Relaxed structures: In0.3125Ga0.6875As0.375Sb0.625/AlSb on InAs(001)

Each layer is strained to the substrate's lattice, and an alloy is one quasirandom cell.

A superlattice of the two layers (Al24As11Ga18In6Sb37), relaxed in r2SCAN:
96
Lattice="8.6069 0 0 0 8.6069 0 0 0 36.8825" pbc="T T T"
Ga 4.208 0.052 0.724
Ga 4.204 4.248 0.741
Ga 0.097 0.025 0.764
Ga 0.087 4.276 0.815
Sb 6.436 0.026 2.195
As 2.17 0.103 2.157
As 2.184 4.193 2.199
Sb 6.407 4.278 2.249
In 2.237 6.471 3.613
Ga 2.179 2.125 3.653
Ga 6.33 6.481 3.702
Ga 6.433 2.125 3.796
As 0.024 2.142 5.041
As 4.287 2.054 5.136
Sb 8.503 6.45 5.151
As 4.378 6.552 5.187
Ga 4.333 0.005 6.619
In 4.337 4.296 6.617
In 8.576 0.123 6.733
In 8.566 4.166 6.732
Sb 2.274 8.555 8.267
Sb 6.33 0.048 8.404
Sb 2.183 4.365 8.361
Sb 6.409 4.256 8.505
Ga 2.175 6.485 9.892
In 2.27 2.131 9.989
Ga 6.433 6.48 9.96
Ga 6.311 2.126 10.069
Sb 8.535 2.128 11.529
Sb 0.04 6.482 11.478
Sb 4.268 6.46 11.513
As 4.357 2.145 11.578
Ga 4.245 0.109 12.989
Ga 4.244 4.193 12.978
Ga 0.074 4.299 13.032
Ga 0.08 0.006 13.077
As 2.191 0.12 14.413
As 2.181 4.182 14.391
Sb 6.432 0.008 14.524
Sb 6.437 4.295 14.507
In 2.257 6.449 15.814
Ga 2.167 2.155 15.897
Ga 6.331 6.452 16.019
Ga 6.462 2.155 16.069
As 0.047 2.153 17.359
As 4.277 2.157 17.366
Sb 8.561 6.454 17.425
As 4.34 6.452 17.469
Al 4.301 0.029 18.745
Al 0.021 0.126 18.82
Al 0.021 4.178 18.821
Al 4.301 4.277 18.755
Sb 6.444 0.041 20.345
Sb 6.446 4.264 20.349
Sb 2.18 0.022 20.364
Sb 2.178 4.283 20.368
Al 2.158 6.457 21.912
Al 6.462 6.457 21.884
Al 2.18 2.151 21.956
Al 6.438 2.151 21.96
Sb 0.007 2.152 23.503
Sb 4.307 2.152 23.545
Sb 0 6.457 23.481
Sb 4.315 6.456 23.483
Al 0.004 4.309 25.07
Al 4.307 4.318 25.084
Al 0.004 8.603 25.07
Al 4.307 8.593 25.083
Sb 6.461 4.307 26.649
Sb 6.461 8.604 26.648
Sb 2.152 4.308 26.656
Sb 2.152 8.603 26.655
Al 2.154 2.151 28.232
Al 6.457 2.151 28.219
Al 2.153 6.456 28.232
Al 6.457 6.457 28.22
Sb 4.313 2.15 29.806
Sb 8.6 2.151 29.803
Sb 4.312 6.458 29.8
Sb 8.601 6.457 29.792
Al 4.317 4.309 31.375
Al 8.594 4.312 31.366
Al 4.315 8.603 31.383
Al 8.594 8.599 31.371
Sb 2.147 4.314 32.916
Sb 2.143 8.597 32.928
Sb 6.46 4.322 32.97
Sb 6.462 8.589 32.978
Al 2.129 2.158 34.466
Al 6.468 2.156 34.521
Al 2.148 6.449 34.506
Al 6.457 6.451 34.594
Sb 4.272 2.155 36.017
Sb 0.021 2.164 36.085
Sb 0.044 6.442 36.139
Sb 4.258 6.449 36.122
